Relaxed crystal structures

Tl2GeAs2 (Ibam), relaxed in r2SCAN+rVV10:
{"group": "Ibam", "cell": {"a": 6.87, "b": 12.599, "c": 6.333}, "sites": [["Tl", "8j", 0.1355, 0.359, 0], ["Ge", "4a", 0, 0, 0.25], ["As", "8j", 0.1825, 0.1129, 0]]}
